Relaxed structures: Fdd2 PtF4(100) on Fd-3m Si(110)

4 cells of PtF4(100) on 5 of Si(110), with [001] along [001]; the film is strained by +0.1% and −1.8% in the plane and +1.2% along its normal. The learned potential PET-MAD placed the film on the substrate, for up to three pairs of terminations. DFT then relaxed up to 6 Å on each side of the interface, with the rest of the substrate held and the rest of the film rigid, and the same atoms of each slab alone.

The strained slab of Fdd2 PtF4(100) alone (128 F and 32 Pt atoms), relaxed in r2SCAN+rVV10:
160
Lattice="0 5.431 0 -19.2015 0 0 0 0 32" pbc="T T F"
F -13.744 2.258 6.601
F -4.131 2.254 6.603
F -18.537 4.977 6.601
F -8.923 4.979 6.603
F -11.262 0.93 6.936
F -1.67 0.932 6.933
F -16.079 3.646 6.937
F -6.477 3.641 6.941
F -18.458 2.092 7.504
F -8.846 2.093 7.517
F -13.662 4.803 7.507
F -4.06 4.804 7.509
Pt -9.759 0.528 7.953
Pt -0.168 0.529 7.95
Pt -14.575 3.24 7.952
Pt -4.968 3.24 7.952
F -15.536 1.449 8.449
F -10.731 4.173 8.45
F -5.925 1.454 8.457
F -1.124 4.17 8.451
F -13.022 2.621 9.118
F -3.419 2.616 9.116
F -17.826 5.326 9.118
F -8.215 5.329 9.126
F -10.687 1.49 9.463
F -1.088 1.487 9.468
F -15.496 4.204 9.467
F -5.887 4.202 9.461
Pt -16.215 0.529 10.039
Pt -6.604 0.528 10.042
Pt -11.408 3.244 10.038
Pt -1.806 3.244 10.039
F -16.968 2.125 10.73
F -7.362 2.117 10.734
F -12.165 4.84 10.725
F -2.559 4.84 10.727
F -14.538 0.79 11.128
F -4.921 0.776 11.128
F -9.733 3.496 11.133
F -0.125 3.499 11.128
F -9.673 0.687 11.441
F -0.067 0.69 11.442
F -14.479 3.397 11.439
F -4.875 3.399 11.441
F -12.081 2.079 11.505
F -2.48 2.081 11.507
F -16.878 4.792 11.509
F -7.277 4.792 11.51
Pt -13.758 2.063 12.522
Pt -4.158 2.063 12.522
Pt -18.559 4.778 12.522
Pt -8.958 4.778 12.522
F -17.732 0.577 13.696
F -12.961 0.595 13.685
F -8.132 0.577 13.696
F -3.36 0.595 13.685
F -10.555 1.94 13.665
F -0.954 1.94 13.665
F -15.35 1.96 13.69
F -5.749 1.96 13.69
F -17.761 3.31 13.685
F -12.932 3.292 13.696
F -8.16 3.31 13.685
F -3.331 3.292 13.696
F -15.356 4.655 13.665
F -10.549 4.676 13.69
F -5.755 4.655 13.665
F -0.949 4.676 13.69
Pt -11.367 0.708 14.848
Pt -1.766 0.708 14.848
Pt -16.167 3.424 14.848
Pt -6.566 3.424 14.848
F -14.477 0.597 15.989
F -9.786 0.636 16.018
F -4.876 0.597 15.989
F -0.185 0.636 16.018
F -16.976 1.99 16.03
F -7.375 1.99 16.03
F -9.676 3.312 15.989
F -0.076 3.312 15.989
F -14.586 3.351 16.018
F -4.985 3.351 16.018
F -12.176 4.706 16.03
F -2.575 4.706 16.03
F -12.085 1.955 16.055
F -2.484 1.955 16.055
F -16.885 4.67 16.055
F -7.284 4.67 16.055
Pt -18.559 2.063 17.194
Pt -8.958 2.063 17.194
Pt -13.758 4.778 17.194
Pt -4.158 4.778 17.194
F -15.356 1.94 18.337
F -5.755 1.94 18.337
F -10.555 4.655 18.337
F -0.954 4.655 18.337
F -17.761 0.595 18.357
F -12.932 0.577 18.368
F -8.16 0.595 18.357
F -3.331 0.577 18.368
F -10.549 1.96 18.362
F -0.949 1.96 18.362
F -17.732 3.292 18.368
F -12.961 3.31 18.357
F -8.132 3.292 18.368
F -3.36 3.31 18.357
F -15.35 4.676 18.362
F -5.749 4.676 18.362
Pt -16.167 0.708 19.52
Pt -6.566 0.708 19.52
Pt -11.367 3.424 19.52
Pt -1.766 3.424 19.52
F -14.435 0.773 20.518
F -4.834 0.773 20.518
F -9.635 3.489 20.518
F -0.034 3.489 20.518
F -16.902 2.049 20.585
F -7.302 2.049 20.585
F -12.102 4.764 20.585
F -2.501 4.764 20.585
F -12.108 2.151 20.995
F -2.507 2.151 20.995
F -16.908 4.867 20.995
F -7.307 4.867 20.995
F -9.723 0.75 21.269
F -0.122 0.75 21.269
F -14.523 3.466 21.269
F -4.922 3.466 21.269
Pt -13.796 1.907 22.02
Pt -4.196 1.907 22.02
Pt -18.597 4.623 22.02
Pt -8.996 4.623 22.02
F -13.205 0.135 22.647
F -3.604 0.135 22.647
F -18.005 2.85 22.647
F -8.405 2.85 22.647
F -15.477 1.331 22.867
F -5.876 1.331 22.867
F -10.677 4.046 22.867
F -1.076 4.046 22.867
F -17.968 0.149 23.644
F -8.367 0.149 23.644
F -13.167 2.864 23.644
F -3.567 2.864 23.644
Pt -16.988 1.925 24.1
Pt -7.387 1.925 24.1
Pt -12.187 4.641 24.1
Pt -2.587 4.641 24.1
F -11.234 0.811 24.377
F -1.633 0.811 24.377
F -16.034 3.527 24.377
F -6.434 3.527 24.377
F -18.425 2.369 25.201
F -8.825 2.369 25.201
F -13.625 5.085 25.201
F -4.024 5.085 25.201
F -16.103 0.969 25.476
F -6.503 0.969 25.476
F -11.303 3.685 25.476
F -1.702 3.685 25.476
